Relaxed structures from a DFT study of the aqueous oxidation of the Si-Si bond of SiF2-Si on an edge of a ten-atom cage cut from silicon and capped with H, as on a (100) face (a cluster model of silicon) by peracetic acid; 3 further explicit waters, multistep oxidation

They can include metastable forms and fragments. Learned potentials proposed many of the starting structures.

The reactants' complex (2 C, 2 F, 24 H, 6 O and 10 Si atoms, singlet), relaxed in B3LYP-D4 in a continuum of water:
44
pbc="F F F"
F 3.096 1.488 -0.607
Si 1.677 0.689 -0.602
F 0.598 1.89 -0.862
Si 1.324 -0.273 1.509
Si 3.002 -1.897 1.777
Si 2.891 -3.473 0.041
Si 0.77 -4.481 0.032
Si -0.888 -2.849 -0.29
Si -0.79 -1.294 1.466
Si -0.54 -1.799 -2.361
Si 1.592 -0.811 -2.405
Si 3.259 -2.422 -2.026
O -2.413 4.136 -0.109
O -1.047 4.401 0.218
C -0.585 3.658 1.249
C 0.808 4.075 1.609
O -1.237 2.798 1.803
O -3.892 0.474 -0.81
O -2.117 2.231 -1.868
O -3.839 1.75 1.617
H 1.416 0.78 2.557
H 2.806 -2.578 3.086
H 4.335 -1.235 1.788
H 3.943 -4.508 0.255
H 0.542 -5.178 1.328
H 0.701 -5.491 -1.059
H -2.234 -3.491 -0.293
H -1.844 -0.263 1.307
H -1.004 -1.996 2.761
H -0.618 -2.811 -3.449
H -1.575 -0.762 -2.607
H 1.826 -0.059 -3.67
H 4.594 -1.765 -2.043
H 3.216 -3.429 -3.121
H -2.322 3.408 -0.818
H 0.74 4.768 2.463
H 1.375 3.19 1.925
H 1.31 4.584 0.777
H -3.558 -0.428 -0.687
H -3.909 0.871 0.097
H -1.216 1.917 -1.686
H -2.717 1.513 -1.537
H -4.501 2.458 1.628
H -2.973 2.213 1.616

The products' complex (2 C, 2 F, 24 H, 6 O and 10 Si atoms, singlet), relaxed in B3LYP-D4 in a continuum of water:
44
pbc="F F F"
F -0.799 -0.016 -2.98
Si -0.074 0.689 -1.72
F -0.702 2.172 -1.716
Si 2.234 0.763 -1.972
Si 3.139 1.553 0.05
Si 3.054 -0.032 1.783
Si 3.969 -2.066 1.05
Si 2.718 -2.89 -0.758
Si 2.97 -1.39 -2.545
Si 0.471 -3.176 -0.135
Si -0.467 -1.231 0.8
Si 0.879 -0.457 2.558
O -0.566 -0.058 -0.386
O -2.457 1.295 1.834
C -2.277 2.414 1.162
C -1.041 3.169 1.557
O -3.048 2.791 0.28
O -3.866 1.593 -2.097
O -4.468 -0.17 1.067
O -3.891 -1.041 -1.445
H 2.513 1.724 -3.075
H 4.565 1.896 -0.202
H 2.424 2.798 0.441
H 3.871 0.501 2.912
H 5.383 -1.871 0.624
H 3.952 -3.046 2.171
H 3.267 -4.21 -1.188
H 4.413 -1.305 -2.903
H 2.217 -1.851 -3.743
H 0.403 -4.251 0.894
H -0.331 -3.607 -1.315
H -1.848 -1.526 1.249
H 0.959 -1.554 3.564
H 0.304 0.744 3.216
H -3.262 0.765 1.506
H -1.049 4.175 1.123
H -0.163 2.62 1.18
H -0.951 3.217 2.651
H -3.583 2.012 -1.254
H -3.231 1.909 -2.757
H -4.56 -0.914 1.683
H -4.248 -0.58 0.19
H -3.017 -1.442 -1.565
H -3.804 -0.115 -1.788

An intermediate (2 C, 2 F, 24 H, 6 O and 10 Si atoms, singlet), relaxed in B3LYP-D4 in a continuum of water:
44
pbc="F F F"
F -2.45 -0.808 1.503
Si -1.573 -0.662 0.087
F -2.945 -1.239 -0.776
Si -1.415 1.267 -1.282
Si -2.099 0.586 -3.421
Si -0.779 -1.218 -4.148
Si 1.445 -0.468 -4.256
Si 2.165 0.19 -2.119
Si 0.812 1.985 -1.431
Si 2.047 -1.714 -0.747
Si -0.174 -2.441 -0.554
Si -0.871 -3.072 -2.704
O -0.239 0.206 1.091
O 0.223 -0.637 2.189
C 1.39 -0.229 2.714
C 1.849 -1.177 3.78
O 1.98 0.771 2.351
O -1.044 2.328 2.374
O 1.004 3.065 3.719
O -2.793 0.967 3.653
H -2.291 2.374 -0.796
H -1.923 1.699 -4.399
H -3.541 0.216 -3.427
H -1.221 -1.631 -5.513
H 2.324 -1.557 -4.771
H 1.544 0.676 -5.206
H 3.585 0.645 -2.206
H 1.295 2.565 -0.149
H 0.941 3.049 -2.47
H 2.863 -2.777 -1.402
H 2.669 -1.454 0.578
H -0.256 -3.613 0.368
H 0.024 -4.126 -3.263
H -2.251 -3.632 -2.681
H 1.634 2.418 3.342
H 2.196 -0.595 4.645
H 1.06 -1.879 4.079
H 2.705 -1.742 3.377
H -0.685 1.556 1.821
H -1.759 1.895 2.969
H 1.343 3.937 3.459
H -3.684 1.35 3.688
H -2.843 0.251 2.988
H -0.263 2.674 2.948

A reactant or product on its own (2 F, 14 H, 1 O and 10 Si atoms, singlet), relaxed in B3LYP-D4 in a continuum of water:
27
pbc="F F F"
F -2.889 -2.074 2.05
Si -1.835 -0.851 2.058
F -1.983 -0.252 3.55
O -0.365 -1.481 1.932
Si 1.193 -1.701 1.375
Si 2.33 0.351 1.513
Si 1.371 1.949 0.081
Si 1.37 1.125 -2.118
Si 0.096 -0.844 -2.23
Si 1.067 -2.472 -0.84
Si -2.129 -0.352 -1.659
Si -2.322 0.723 0.423
Si -0.828 2.518 0.678
H 1.821 -2.715 2.261
H 2.322 0.842 2.919
H 3.742 0.128 1.095
H 2.19 3.195 0.146
H 0.796 2.148 -3.035
H 2.767 0.843 -2.55
H 0.092 -1.356 -3.631
H 2.449 -2.745 -1.323
H 0.285 -3.737 -0.894
H -2.688 0.563 -2.691
H -2.955 -1.59 -1.636
H -3.723 1.169 0.652
H -1.29 3.618 -0.212
H -0.887 2.998 2.085
